Relaxed point defects in CaSnS2 (P21/m)

Each is one defect in a periodic cell, named by the atoms that it adds and removes. Nearby atoms may have rearranged, and its site needn't be the most stable one. Unless it was free, the lattice is the bulk crystal's, which may come from another functional.

One S vacancy (Ca16S31Sn16), relaxed in HSE06+D3(BJ):
63
Lattice="8.1652 -7.9311 0.0825 0 -15.8623 0 -6.7964 0 -11.2424" pbc="T T T"
Sn -2.167 -18.824 -9.883
Sn -2.157 -14.79 -9.91
Sn -2.157 -10.987 -9.91
Sn -2.167 -6.953 -9.883
Sn 2.058 -22.525 -9.821
Sn 2.058 -19.113 -9.821
Sn 1.965 -14.899 -9.846
Sn 1.965 -10.877 -9.846
S -0.47 -20.819 -9.653
S -4.552 -16.786 -9.704
S -0.53 -16.771 -9.682
S -4.552 -8.99 -9.704
S -0.53 -9.005 -9.682
S -4.539 -4.957 -9.695
S -0.387 -12.888 -9.634
S -2.388 -14.844 -7.076
S -2.388 -10.932 -7.076
S -2.377 -6.947 -7.067
S -2.377 -2.967 -7.067
Ca 3.736 -20.819 -6.982
S 1.705 -18.854 -7.025
Ca -0.327 -16.85 -6.979
S 1.718 -14.875 -7.022
S 1.718 -10.901 -7.022
Ca -0.327 -8.926 -6.979
S 1.705 -6.923 -7.025
Ca -0.343 -4.957 -6.952
Ca 3.751 -16.864 -6.93
Ca -0.318 -12.888 -6.948
Ca 3.753 -12.888 -6.921
Ca 3.751 -8.912 -6.93
Ca -2.387 -14.876 -4.252
Ca -2.387 -10.9 -4.252
S 3.739 -20.819 -4.152
Ca 1.687 -18.832 -4.205
S -0.347 -16.848 -4.176
Ca 1.687 -14.894 -4.198
Ca 1.687 -10.882 -4.198
S -0.347 -8.928 -4.176
Ca -2.367 -6.96 -4.229
Ca 1.687 -6.944 -4.205
Ca -2.367 -2.954 -4.229
S 3.741 -16.853 -4.11
S -0.334 -12.888 -4.144
S 3.746 -12.888 -4.098
S 3.741 -8.923 -4.11
S -0.349 -4.957 -4.136
S 5.92 -18.852 -1.469
S 1.841 -14.888 -1.503
S 1.841 -10.889 -1.503
S 1.835 -6.938 -1.513
S 5.92 -6.924 -1.469
S 1.835 -2.976 -1.513
S 5.9 -14.84 -1.444
Sn 3.542 -12.888 -1.358
S 5.9 -10.936 -1.444
Sn -0.581 -12.888 -1.332
Sn -0.57 -4.957 -1.277
Sn 3.501 -4.957 -1.267
Sn 3.493 -16.864 -1.244
Sn -0.598 -8.965 -1.152
Sn 3.493 -8.912 -1.244
Sn -0.598 -0.948 -1.152
